Relaxed structures from a DFT study of interstitial Ni at the Si core of the basal 30° Shockley partial in SiC (P63mc)

They can include metastable forms and reference structures, such as a clean host or a free molecule. Learned potentials proposed many of the starting structures, and made any amorphous part.

The defect in the dipole's cell (C448NiSi448, charge +2), relaxed in r2SCAN:
897
Lattice="19.1785 -20.1684 -0.681 18.2296 20.1684 0.7312 0 0 12.3107" pbc="T T T"
C 20.714 -0.311 0.038
Si 17.144 0.312 0.043
Si 20.815 -2.202 0.15
C 15.397 -0.33 0.095
C 26.011 -0.255 0.07
Si 11.868 0.265 0.05
C 17.27 -17.958 0.181
Si 20.837 -17.333 0.188
C 20.887 -15.443 0.243
Si 19.103 -4.73 0.236
C 19.054 -2.834 0.169
C 24.443 -2.794 0.206
Si 15.49 -2.219 0.199
C 15.553 -15.434 0.276
Si 19.116 -14.808 0.253
C 19.141 -12.914 0.286
C 24.501 -12.929 0.312
Si 15.588 -12.284 0.32
Si 20.926 -12.291 0.289
C 15.592 -10.403 0.323
C 20.932 -10.399 0.302
Si 17.37 -9.771 0.302
Si 22.713 -9.768 0.324
C 17.362 -7.879 0.287
C 22.705 -7.864 0.321
Si 15.582 -7.259 0.3
Si 20.917 -7.248 0.288
C 15.562 -5.375 0.275
C 20.897 -5.354 0.25
Si 13.781 -4.754 0.314
Si 24.473 -4.703 0.287
C 13.743 -2.862 0.279
Si 10.249 -2.317 0.339
Si 26.221 -2.153 0.25
C 13.806 -12.902 0.36
C 10.256 -10.388 0.427
C 26.288 -10.407 0.384
Si 12.037 -9.77 0.375
Si 28.071 -9.778 0.449
C 12.033 -7.891 0.357
Si 10.253 -7.281 0.418
Si 26.284 -7.226 0.391
C 10.249 -5.412 0.423
C 26.282 -5.304 0.36
C 28.067 -7.861 0.474
Si 8.479 -4.782 0.496
Si 29.899 -4.728 0.542
C 8.486 -2.906 0.535
C 31.674 -5.358 0.59
C 29.943 -2.822 0.61
Si 4.998 -2.221 0.648
Si 8.666 0.247 0.592
C 3.219 -2.845 0.661
Si 31.757 -2.202 0.68
C 5.072 -0.328 0.746
C 31.844 -0.298 0.815
Si 3.325 0.312 0.772
Si 35.425 0.321 0.826
Si 30.123 0.375 0.867
C 3.424 2.202 0.869
Si 7.05 2.785 0.936
Si 33.748 2.85 0.948
C 8.847 2.114 0.989
C 30.206 2.247 1.009
C 7.09 4.683 0.994
Si 5.304 5.335 0.961
Si 7.112 7.854 1.039
Si 28.498 2.957 1.141
Si 10.698 5.293 1.122
Si 32.025 5.383 1.06
C 10.691 7.209 1.123
C 28.481 4.805 1.166
Si 26.705 5.428 1.249
C 26.709 7.298 1.237
Si 12.473 7.848 1.206
Si 28.487 7.913 1.172
C 12.465 9.75 1.215
Si 24.925 10.405 1.229
C 24.928 12.283 1.224
Si 12.475 12.911 1.244
C 24.989 2.272 1.343
C 12.498 4.682 1.261
C 23.179 4.76 1.334
Si 16.075 5.349 1.332
C 16.053 7.245 1.286
C 21.383 7.268 1.315
Si 17.827 7.877 1.308
Si 23.15 7.903 1.29
C 17.818 9.765 1.294
C 23.149 9.779 1.268
Si 14.25 10.384 1.261
Si 19.596 10.4 1.294
C 14.254 12.287 1.279
C 19.603 12.293 1.299
Si 17.828 12.913 1.306
Si 23.158 12.912 1.27
C 17.852 14.804 1.335
C 23.173 14.793 1.3
Si 16.083 15.434 1.332
Si 21.41 15.432 1.334
C 14.342 2.189 1.429
C 19.706 2.216 1.443
Si 12.524 2.784 1.358
Si 17.914 2.838 1.437
Si 23.204 2.88 1.393
C 17.866 4.726 1.366
Si 21.397 5.38 1.352
C 16.131 17.332 1.39
Si 17.925 17.962 1.409
Si 25.062 0.396 1.522
C 18 19.858 1.487
C 18.06 -0.322 1.588
C 23.357 -0.294 1.577
Si 14.452 0.298 1.607
Si 19.801 0.322 1.555
C 19.93 -17.96 1.712
Si 18.171 -17.327 1.729
C 16.394 -2.846 1.738
C 21.733 -2.821 1.71
Si 18.148 -2.211 1.695
Si 23.5 -2.187 1.713
C 12.664 -0.352 1.698
C 18.215 -15.439 1.785
Si 16.452 -14.801 1.815
Si 21.794 -14.816 1.792
C 16.471 -12.912 1.849
C 21.818 -12.917 1.825
Si 18.254 -12.289 1.831
Si 23.607 -12.298 1.849
C 18.26 -10.402 1.839
Si 20.039 -9.769 1.838
C 14.694 -7.88 1.848
C 20.03 -7.873 1.828
Si 18.247 -7.253 1.819
C 18.225 -5.365 1.786
C 23.582 -5.336 1.825
Si 16.44 -4.739 1.797
Si 21.779 -4.722 1.784
C 27.192 -2.741 1.843
Si 12.828 -2.234 1.811
Si 12.926 -12.269 1.909
C 12.927 -10.396 1.905
C 23.609 -10.399 1.869
Si 14.703 -9.768 1.866
Si 25.393 -9.769 1.913
C 25.387 -7.852 1.92
Si 12.913 -7.263 1.884
Si 23.596 -7.238 1.864
C 12.894 -5.378 1.869
Si 11.113 -4.756 1.945
Si 27.185 -4.681 1.911
Si 9.363 -9.768 1.974
C 9.362 -7.896 1.962
Si 7.589 -7.272 2.022
Si 28.965 -7.24 2.032
C 7.597 -5.399 2.045
C 28.971 -5.328 2.047
C 11.067 -2.831 1.952
Si 5.838 -4.748 2.104
Si 7.665 -2.258 2.117
Si 29.018 -2.189 2.124
Si 32.584 -4.73 2.151
C 5.875 -2.856 2.162
C 32.63 -2.827 2.214
Si 2.349 -2.209 2.211
C 7.826 -0.367 2.195
Si 34.435 -2.205 2.254
C 2.418 -0.314 2.288
C 34.509 -0.307 2.348
Si 0.669 0.319 2.308
Si 6.025 0.286 2.275
C 29.155 -0.275 2.356
Si 32.759 0.334 2.374
C 6.125 2.174 2.442
Si 4.345 2.818 2.425
C 32.844 2.22 2.479
Si 31.107 2.876 2.55
C 4.394 4.712 2.484
Si 9.781 2.725 2.62
C 9.791 4.643 2.625
C 31.126 4.755 2.604
Si 8.001 5.305 2.558
C 8.008 7.218 2.583
Si 27.6 0.542 2.739
C 27.59 2.338 2.7
Si 29.374 5.427 2.686
C 29.376 7.296 2.699
Si 9.793 7.843 2.652
C 9.787 9.751 2.678
Si 11.57 10.384 2.744
C 25.825 4.797 2.811
Si 13.395 5.327 2.802
C 13.376 7.229 2.761
C 24.043 7.286 2.827
Si 15.154 7.864 2.812
Si 25.815 7.912 2.781
C 15.144 9.758 2.807
C 20.485 9.772 2.832
C 25.815 9.78 2.76
Si 16.925 10.393 2.829
Si 22.26 10.406 2.812
C 11.569 12.296 2.768
C 16.932 12.291 2.841
C 22.267 12.292 2.812
Si 15.154 12.911 2.827
Si 20.495 12.916 2.839
C 11.608 2.135 2.9
Si 25.817 2.94 2.853
C 15.192 4.712 2.872
C 20.526 4.738 2.904
Si 18.741 5.363 2.897
Si 24.044 5.408 2.857
C 18.721 7.256 2.854
Si 20.49 7.889 2.851
C 15.177 14.806 2.855
C 20.516 14.802 2.868
Si 18.75 15.435 2.883
C 18.794 17.329 2.938
C 17.039 2.206 2.986
C 22.351 2.233 2.951
Si 15.238 2.823 2.957
Si 20.567 2.852 2.968
C 15.405 -0.335 3.139
C 20.697 -0.313 3.114
C 26.039 -0.265 3.098
Si 17.148 0.311 3.101
Si 22.431 0.34 3.082
C 19.05 -2.835 3.248
Si 20.809 -2.202 3.228
C 17.269 -17.957 3.256
Si 20.838 -17.333 3.264
C 20.888 -15.443 3.321
Si 19.116 -14.808 3.33
C 15.563 -5.375 3.35
C 20.896 -5.355 3.328
Si 19.101 -4.731 3.314
C 13.743 -2.867 3.336
C 24.442 -2.795 3.284
Si 15.491 -2.222 3.264
Si 26.224 -2.165 3.322
Si 11.792 0.255 3.299
C 15.553 -15.432 3.352
C 13.807 -12.9 3.436
C 19.141 -12.914 3.364
C 24.499 -12.926 3.39
Si 15.589 -12.283 3.396
Si 20.927 -12.291 3.366
C 15.593 -10.402 3.398
C 20.932 -10.399 3.38
Si 17.37 -9.771 3.378
Si 22.713 -9.768 3.402
C 12.033 -7.89 3.434
C 17.362 -7.879 3.363
C 22.705 -7.865 3.398
Si 15.583 -7.259 3.378
Si 20.916 -7.248 3.365
C 26.278 -5.31 3.44
Si 13.782 -4.756 3.387
Si 24.472 -4.705 3.366
C 10.256 -10.385 3.504
C 26.287 -10.408 3.461
Si 12.038 -9.768 3.45
Si 28.07 -9.778 3.527
Si 10.253 -7.282 3.486
Si 26.283 -7.227 3.471
C 10.248 -5.414 3.493
C 28.065 -7.862 3.552
Si 8.476 -4.788 3.585
Si 29.891 -4.709 3.615
C 8.474 -2.916 3.646
Si 10.229 -2.315 3.599
C 31.668 -5.349 3.666
C 3.219 -2.844 3.733
C 29.922 -2.793 3.669
Si 5 -2.221 3.717
Si 31.744 -2.196 3.753
C 5.082 -0.327 3.789
Si 3.33 0.311 3.829
Si 8.594 0.262 3.841
C 31.833 -0.294 3.891
Si 35.423 0.322 3.898
C 3.427 2.201 3.943
Si 30.105 0.378 3.977
Si 7.036 2.801 4.021
Si 33.747 2.851 4.023
Si 5.3 5.34 4.04
C 8.812 2.137 4.086
C 30.197 2.253 4.085
C 7.082 4.693 4.074
Si 32.025 5.384 4.137
Si 7.111 7.854 4.117
C 10.219 -0.506 4.162
Si 28.481 2.959 4.23
C 28.482 4.812 4.234
Si 10.7 5.293 4.197
C 10.691 7.209 4.199
Si 28.486 7.918 4.247
C 12.504 4.687 4.332
Si 26.706 5.432 4.327
C 26.709 7.302 4.314
Si 12.473 7.848 4.283
C 12.465 9.75 4.293
C 23.149 9.78 4.346
Si 14.249 10.386 4.338
Si 24.925 10.406 4.306
C 24.929 12.284 4.3
Si 12.472 12.916 4.321
Si 23.158 12.912 4.345
C 24.984 2.262 4.414
Si 12.537 2.794 4.429
C 17.864 4.725 4.444
C 23.179 4.758 4.412
Si 16.074 5.348 4.411
Si 21.397 5.38 4.43
C 16.052 7.244 4.364
C 21.383 7.268 4.392
Si 17.826 7.876 4.386
Si 23.15 7.904 4.368
C 17.818 9.765 4.371
Si 19.596 10.4 4.372
C 14.252 12.29 4.356
C 19.603 12.293 4.377
Si 17.828 12.914 4.384
C 17.852 14.804 4.413
C 23.174 14.793 4.373
Si 16.083 15.435 4.409
Si 21.41 15.432 4.409
C 14.359 2.19 4.501
C 19.703 2.215 4.523
Si 17.911 2.836 4.517
Si 23.206 2.876 4.469
C 16.131 17.333 4.465
Si 17.925 17.962 4.486
C 23.345 -0.294 4.626
Si 19.793 0.321 4.635
Si 25.064 0.375 4.574
C 17.998 19.858 4.563
C 18.043 -0.321 4.669
Si 14.537 0.297 4.67
C 19.933 -17.961 4.789
Si 18.172 -17.328 4.805
C 16.383 -2.843 4.817
C 21.729 -2.824 4.784
Si 18.14 -2.21 4.774
Si 23.493 -2.185 4.785
C 12.848 -0.367 4.756
C 18.215 -15.44 4.863
Si 16.451 -14.801 4.892
Si 21.79 -14.813 4.871
C 16.47 -12.911 4.927
C 21.816 -12.915 4.904
Si 18.254 -12.289 4.908
Si 23.606 -12.299 4.927
C 18.259 -10.401 4.916
C 23.609 -10.4 4.947
Si 14.709 -9.773 4.943
Si 20.038 -9.77 4.916
C 14.706 -7.892 4.926
C 20.029 -7.873 4.905
Si 18.245 -7.253 4.897
Si 23.595 -7.24 4.941
C 12.928 -5.417 4.947
C 18.222 -5.364 4.864
C 23.58 -5.34 4.902
Si 16.435 -4.737 4.875
Si 21.778 -4.723 4.86
C 27.192 -2.743 4.912
Si 12.874 -2.26 4.885
Si 12.928 -12.264 4.985
C 12.929 -10.392 4.982
Si 25.392 -9.77 4.991
C 9.365 -7.888 5.041
C 25.386 -7.855 4.998
Si 12.931 -7.283 4.962
Si 11.154 -4.836 5.019
Si 27.186 -4.68 4.988
C 11.168 -3.007 5.022
Si 9.365 -9.764 5.053
Si 7.588 -7.274 5.102
Si 28.966 -7.238 5.107
C 7.59 -5.404 5.125
C 28.972 -5.326 5.121
Si 5.828 -4.754 5.183
Si 32.584 -4.729 5.226
C 5.843 -2.869 5.241
Si 7.602 -2.25 5.199
Si 29.017 -2.164 5.206
C 32.631 -2.827 5.283
Si 2.356 -2.209 5.288
Si 34.435 -2.204 5.327
C 7.614 -0.358 5.295
C 2.436 -0.314 5.363
C 34.518 -0.306 5.417
Si 0.676 0.318 5.383
Si 5.928 0.303 5.366
Si 32.773 0.336 5.443
C 29.147 -0.259 5.465
C 6.1 2.188 5.523
Si 4.334 2.83 5.506
C 32.845 2.223 5.553
Si 31.106 2.878 5.623
C 4.387 4.719 5.562
Si 8.003 5.306 5.635
Si 9.799 2.738 5.688
C 9.797 4.651 5.702
C 31.126 4.758 5.679
C 8.008 7.219 5.661
Si 9.794 7.842 5.73
C 27.586 2.39 5.761
Si 29.378 5.442 5.754
C 13.375 7.227 5.84
C 29.378 7.307 5.772
C 9.788 9.751 5.756
C 25.816 9.784 5.837
Si 11.57 10.385 5.821
C 11.569 12.297 5.846
C 10.244 -0.515 5.901
Si 25.828 2.947 5.912
C 25.82 4.807 5.885
Si 13.393 5.323 5.883
Si 24.044 5.411 5.933
C 18.722 7.256 5.932
C 24.041 7.289 5.904
Si 15.153 7.863 5.89
Si 20.491 7.888 5.929
Si 25.814 7.916 5.858
C 15.144 9.757 5.884
C 20.486 9.772 5.91
Si 16.925 10.393 5.907
Si 22.261 10.407 5.889
C 16.931 12.29 5.918
C 22.268 12.294 5.889
Si 15.154 12.911 5.904
Si 20.496 12.917 5.916
C 15.178 14.806 5.932
C 20.518 14.803 5.945
C 11.638 2.153 5.959
C 22.358 2.23 6.03
Si 15.234 2.822 6.038
Si 20.571 2.85 6.046
C 15.19 4.712 5.953
C 20.528 4.737 5.981
Si 18.742 5.363 5.975
Si 18.751 15.436 5.96
C 18.797 17.331 6.015
C 25.949 -0.287 6.087
Si 27.582 0.568 6.095
C 17.037 2.206 6.069
C 20.708 -0.313 6.192
Si 11.868 0.265 6.206
Si 17.145 0.311 6.2
Si 22.447 0.338 6.151
C 17.269 -17.957 6.333
Si 20.836 -17.333 6.343
C 19.051 -2.835 6.324
Si 20.811 -2.203 6.303
C 15.397 -0.33 6.251
C 15.551 -15.433 6.429
C 20.886 -15.443 6.399
Si 19.115 -14.809 6.408
C 19.14 -12.914 6.442
Si 20.926 -12.292 6.444
C 17.362 -7.879 6.442
Si 20.916 -7.248 6.443
C 15.563 -5.375 6.431
C 20.896 -5.356 6.405
Si 19.102 -4.731 6.391
Si 24.469 -4.709 6.442
C 13.743 -2.862 6.435
C 24.429 -2.805 6.357
Si 15.491 -2.219 6.355
Si 26.202 -2.155 6.367
C 13.805 -12.899 6.514
C 24.501 -12.929 6.468
Si 15.588 -12.283 6.476
C 15.593 -10.402 6.479
C 20.931 -10.4 6.458
C 26.287 -10.408 6.539
Si 12.038 -9.768 6.53
Si 17.37 -9.771 6.457
Si 22.713 -9.769 6.479
C 12.033 -7.89 6.512
C 22.705 -7.865 6.476
Si 15.583 -7.259 6.456
Si 26.282 -7.228 6.547
C 26.277 -5.313 6.515
Si 13.781 -4.754 6.47
Si 10.249 -2.317 6.494
C 10.258 -10.386 6.582
Si 28.071 -9.778 6.604
C 28.066 -7.862 6.628
Si 10.253 -7.281 6.574
C 10.249 -5.412 6.578
C 31.674 -5.353 6.742
Si 8.479 -4.783 6.652
Si 29.898 -4.714 6.685
C 8.486 -2.906 6.691
C 29.939 -2.809 6.733
Si 8.666 0.247 6.747
C 3.218 -2.844 6.817
Si 4.998 -2.221 6.803
Si 31.757 -2.198 6.825
C 5.071 -0.328 6.901
Si 3.324 0.312 6.927
C 31.881 -0.297 6.96
Si 35.424 0.322 6.974
Si 30.159 0.353 7.018
C 3.424 2.202 7.024
C 8.847 2.114 7.145
Si 7.05 2.785 7.092
Si 33.746 2.85 7.099
C 7.09 4.683 7.15
Si 5.303 5.335 7.117
C 30.2 2.249 7.157
Si 32.023 5.385 7.214
Si 7.112 7.854 7.195
Si 28.493 3.016 7.267
C 28.494 4.853 7.305
Si 10.698 5.293 7.278
C 10.691 7.209 7.279
Si 28.488 7.916 7.326
C 12.498 4.682 7.416
Si 26.707 5.439 7.4
C 16.053 7.245 7.441
C 26.708 7.306 7.391
Si 12.473 7.848 7.361
Si 23.15 7.905 7.445
C 12.465 9.751 7.37
C 17.818 9.765 7.449
C 23.149 9.78 7.424
Si 14.249 10.385 7.416
Si 19.596 10.4 7.449
Si 24.925 10.405 7.385
C 14.254 12.289 7.434
C 24.928 12.283 7.379
Si 12.475 12.915 7.398
Si 23.158 12.912 7.425
C 25.002 2.258 7.486
Si 12.524 2.784 7.513
Si 23.217 2.872 7.545
C 17.867 4.726 7.522
C 23.182 4.756 7.489
Si 16.076 5.349 7.488
Si 21.4 5.377 7.507
C 21.384 7.266 7.47
Si 17.827 7.876 7.463
C 19.603 12.293 7.454
Si 17.828 12.914 7.461
C 17.852 14.804 7.489
C 23.173 14.793 7.455
Si 16.083 15.435 7.485
Si 21.41 15.432 7.49
C 16.131 17.333 7.54
Si 25.083 0.365 7.627
C 14.342 2.189 7.585
C 19.708 2.215 7.6
Si 17.915 2.838 7.594
Si 17.925 17.963 7.562
C 18 19.858 7.638
C 18.063 -0.322 7.746
C 23.361 -0.298 7.722
Si 19.806 0.321 7.713
Si 14.452 0.298 7.763
C 19.929 -17.96 7.867
Si 18.169 -17.328 7.883
C 18.214 -15.44 7.941
Si 21.793 -14.817 7.948
C 18.226 -5.365 7.942
Si 21.778 -4.724 7.939
C 16.395 -2.846 7.894
C 21.729 -2.824 7.863
Si 18.149 -2.211 7.852
Si 23.492 -2.189 7.86
C 12.664 -0.352 7.854
Si 16.45 -14.802 7.97
C 16.47 -12.912 8.005
C 21.818 -12.918 7.981
Si 18.253 -12.289 7.986
Si 23.606 -12.298 8.004
C 18.259 -10.402 7.994
C 23.609 -10.399 8.024
Si 14.704 -9.767 8.021
Si 20.039 -9.77 7.994
C 14.695 -7.879 8.004
C 20.03 -7.873 7.984
Si 12.914 -7.263 8.04
Si 18.247 -7.253 7.975
Si 23.595 -7.241 8.019
C 12.894 -5.378 8.025
C 23.58 -5.341 7.981
Si 16.44 -4.739 7.953
C 27.2 -2.743 7.966
Si 12.828 -2.233 7.966
Si 12.927 -12.267 8.066
C 12.928 -10.394 8.06
Si 9.364 -9.769 8.131
Si 25.393 -9.769 8.069
C 9.362 -7.897 8.118
C 25.387 -7.854 8.077
Si 11.113 -4.756 8.101
Si 27.19 -4.68 8.054
C 11.067 -2.831 8.108
Si 7.589 -7.272 8.178
Si 28.967 -7.239 8.183
C 7.597 -5.399 8.201
C 28.977 -5.327 8.196
Si 5.838 -4.748 8.26
Si 32.587 -4.732 8.303
C 5.875 -2.856 8.317
Si 7.665 -2.258 8.272
Si 29.059 -2.189 8.271
C 32.636 -2.829 8.362
Si 2.348 -2.209 8.366
Si 34.439 -2.205 8.406
C 7.825 -0.367 8.35
C 2.416 -0.314 8.443
Si 6.025 0.286 8.43
Si 27.67 0.661 8.42
C 29.309 -0.3 8.55
C 34.527 -0.308 8.501
Si 0.666 0.318 8.462
Si 32.782 0.331 8.525
C 6.124 2.174 8.598
C 32.848 2.22 8.632
Si 4.344 2.818 8.581
C 4.394 4.711 8.639
Si 31.107 2.876 8.696
Si 8.001 5.305 8.713
C 8.008 7.218 8.739
C 27.628 2.434 8.831
Si 9.78 2.725 8.775
C 9.791 4.643 8.781
C 31.126 4.756 8.758
Si 29.376 5.435 8.842
Si 9.793 7.843 8.807
C 9.787 9.751 8.833
C 13.376 7.229 8.916
C 29.377 7.303 8.858
Si 25.815 7.913 8.937
C 25.815 9.781 8.916
Si 11.57 10.384 8.899
C 11.571 12.295 8.923
Si 25.848 2.944 8.986
C 15.192 4.712 9.027
C 25.824 4.804 8.961
Si 13.395 5.327 8.957
Si 24.048 5.409 9.01
C 18.722 7.255 9.01
C 24.042 7.288 8.982
Si 15.154 7.863 8.967
Si 20.491 7.888 9.006
C 15.145 9.757 8.961
C 20.486 9.772 8.987
Si 16.926 10.393 8.984
Si 22.261 10.406 8.967
C 16.933 12.29 8.995
C 22.267 12.292 8.967
Si 15.155 12.91 8.982
Si 20.495 12.916 8.994
C 15.18 14.805 9.01
C 20.516 14.802 9.023
Si 18.75 15.435 9.038
C 11.607 2.135 9.055
C 17.039 2.205 9.142
C 22.363 2.23 9.107
Si 15.238 2.823 9.112
Si 20.574 2.85 9.124
C 20.529 4.736 9.059
Si 18.743 5.362 9.053
C 18.792 17.33 9.093
C 26.042 -0.261 9.206
Si 22.453 0.339 9.236
C 15.406 -0.334 9.295
C 20.713 -0.312 9.275
Si 17.15 0.311 9.257
C 17.269 -17.958 9.413
Si 20.837 -17.334 9.419
C 19.053 -2.834 9.405
C 24.431 -2.804 9.434
Si 15.491 -2.222 9.42
Si 20.814 -2.202 9.384
Si 26.2 -2.17 9.42
C 15.552 -15.434 9.509
C 20.887 -15.444 9.476
Si 19.116 -14.809 9.485
C 19.14 -12.914 9.519
C 24.499 -12.926 9.545
Si 20.926 -12.292 9.521
C 20.931 -10.4 9.535
Si 17.37 -9.771 9.534
C 17.362 -7.879 9.518
Si 15.583 -7.26 9.533
Si 20.917 -7.248 9.522
C 15.563 -5.375 9.506
C 20.896 -5.355 9.485
Si 13.782 -4.756 9.542
Si 19.102 -4.73 9.47
Si 24.471 -4.71 9.519
C 13.744 -2.866 9.492
Si 11.792 0.254 9.454
C 13.806 -12.902 9.593
Si 15.588 -12.284 9.552
C 15.592 -10.403 9.554
C 26.288 -10.408 9.617
Si 12.037 -9.77 9.606
Si 22.713 -9.769 9.558
C 12.033 -7.891 9.59
C 22.705 -7.865 9.555
Si 10.253 -7.283 9.642
Si 26.285 -7.226 9.624
C 10.248 -5.415 9.648
C 26.283 -5.305 9.592
C 10.257 -10.387 9.662
Si 28.071 -9.778 9.682
C 28.068 -7.861 9.706
Si 8.476 -4.788 9.74
C 31.68 -5.362 9.821
Si 29.906 -4.729 9.765
C 8.474 -2.916 9.801
C 29.959 -2.832 9.824
Si 10.229 -2.315 9.755
C 3.219 -2.844 9.888
Si 4.999 -2.221 9.872
Si 31.768 -2.203 9.908
C 5.081 -0.327 9.945
Si 3.328 0.311 9.985
Si 8.594 0.262 9.996
Ni 27.848 -0.592 10.127
C 31.894 -0.302 10.058
Si 35.425 0.32 10.058
Si 30.184 0.372 10.095
C 3.426 2.201 10.098
C 8.812 2.137 10.241
C 30.216 2.246 10.243
Si 7.036 2.801 10.176
Si 33.747 2.849 10.179
C 7.082 4.693 10.229
Si 5.3 5.34 10.195
C 10.218 -0.506 10.317
Si 32.024 5.382 10.292
Si 7.111 7.854 10.272
Si 28.5 2.957 10.359
C 28.489 4.813 10.398
Si 10.7 5.293 10.352
C 10.691 7.209 10.355
Si 12.474 7.847 10.439
Si 28.487 7.914 10.407
C 12.466 9.75 10.447
C 12.504 4.687 10.487
Si 26.71 5.428 10.479
C 16.053 7.244 10.519
C 21.384 7.267 10.548
C 26.709 7.299 10.469
Si 17.827 7.876 10.541
Si 23.151 7.904 10.522
C 17.818 9.765 10.526
C 23.149 9.779 10.502
Si 14.251 10.384 10.494
Si 19.596 10.4 10.527
Si 24.925 10.405 10.462
C 14.256 12.286 10.511
C 19.603 12.293 10.532
C 24.929 12.284 10.456
Si 12.478 12.909 10.476
Si 17.828 12.913 10.539
Si 23.158 12.912 10.501
C 23.173 14.793 10.528
C 25.009 2.268 10.565
Si 12.537 2.794 10.584
Si 23.218 2.875 10.621
C 17.865 4.724 10.599
C 23.183 4.757 10.566
Si 16.075 5.347 10.566
Si 21.4 5.378 10.585
C 17.852 14.804 10.568
Si 16.083 15.434 10.564
Si 21.41 15.432 10.565
C 16.13 17.332 10.622
Si 17.924 17.962 10.642
Si 25.098 0.387 10.712
C 14.358 2.191 10.656
C 19.707 2.215 10.677
Si 17.913 2.836 10.671
C 18 19.858 10.721
C 18.047 -0.32 10.825
C 23.377 -0.294 10.802
Si 14.537 0.297 10.825
Si 19.799 0.321 10.791
C 19.933 -17.961 10.945
C 21.737 -2.821 10.942
Si 18.143 -2.21 10.93
Si 23.503 -2.186 10.944
C 12.848 -0.367 10.911
Si 18.171 -17.329 10.962
C 18.215 -15.441 11.019
Si 16.451 -14.802 11.048
Si 21.79 -14.813 11.026
C 18.223 -5.364 11.02
Si 16.435 -4.737 11.031
Si 21.781 -4.722 11.017
C 16.385 -2.842 10.973
Si 12.873 -2.26 11.04
C 16.47 -12.912 11.083
C 21.817 -12.915 11.059
Si 12.926 -12.269 11.144
Si 18.254 -12.289 11.064
Si 23.606 -12.298 11.083
C 12.928 -10.396 11.138
C 18.259 -10.402 11.072
C 23.609 -10.399 11.103
Si 14.708 -9.774 11.099
Si 20.038 -9.77 11.072
Si 25.393 -9.768 11.147
C 14.705 -7.893 11.081
C 20.029 -7.872 11.061
Si 12.93 -7.283 11.117
Si 18.245 -7.253 11.053
Si 23.596 -7.239 11.097
C 12.928 -5.418 11.102
C 23.583 -5.338 11.059
Si 27.192 -4.683 11.137
C 27.202 -2.726 11.078
Si 9.365 -9.765 11.209
C 9.365 -7.889 11.196
C 25.388 -7.852 11.153
Si 11.154 -4.836 11.175
C 11.168 -3.007 11.177
Si 7.588 -7.274 11.257
Si 28.967 -7.241 11.263
C 7.59 -5.404 11.281
C 28.978 -5.328 11.277
Si 5.828 -4.754 11.338
Si 32.587 -4.734 11.383
C 5.842 -2.869 11.396
C 32.635 -2.832 11.448
Si 7.602 -2.25 11.354
Si 2.356 -2.209 11.444
Si 29.077 -2.231 11.371
Si 34.438 -2.206 11.489
C 7.614 -0.358 11.45
C 2.436 -0.314 11.52
Si 0.676 0.317 11.541
Si 5.928 0.303 11.521
C 29.217 -0.295 11.616
C 34.524 -0.309 11.587
Si 32.781 0.33 11.611
C 6.1 2.187 11.678
C 32.85 2.218 11.715
Si 4.334 2.83 11.661
C 4.387 4.719 11.717
Si 9.799 2.738 11.843
Si 31.113 2.876 11.778
C 31.127 4.754 11.838
Si 8.003 5.306 11.79
C 8.008 7.219 11.817
Si 27.569 0.563 11.888
C 27.602 2.365 11.937
C 9.797 4.651 11.857
Si 29.375 5.425 11.919
C 29.376 7.295 11.936
Si 9.793 7.842 11.885
C 9.788 9.751 11.911
C 25.825 4.799 12.042
Si 13.393 5.323 12.038
C 13.375 7.227 11.995
Si 15.154 7.862 12.046
Si 25.816 7.912 12.014
C 15.144 9.756 12.04
C 25.816 9.782 11.994
Si 11.571 10.383 11.977
Si 22.261 10.407 12.045
C 11.571 12.294 12.001
C 22.268 12.294 12.045
C 10.244 -0.515 12.056
C 11.638 2.153 12.114
Si 25.826 2.943 12.078
C 15.19 4.712 12.108
C 20.529 4.737 12.136
Si 18.743 5.363 12.13
Si 24.046 5.409 12.088
C 18.722 7.255 12.087
C 24.043 7.287 12.06
Si 20.491 7.888 12.084
C 20.486 9.772 12.065
Si 16.926 10.392 12.062
C 16.932 12.289 12.074
Si 15.155 12.909 12.06
Si 20.496 12.916 12.071
C 15.179 14.804 12.089
C 20.518 14.803 12.1
Si 18.751 15.435 12.116
C 17.036 2.206 12.223
C 22.362 2.232 12.182
Si 15.234 2.822 12.193
Si 20.572 2.851 12.2
C 18.797 17.331 12.171
Si 22.454 0.341 12.313
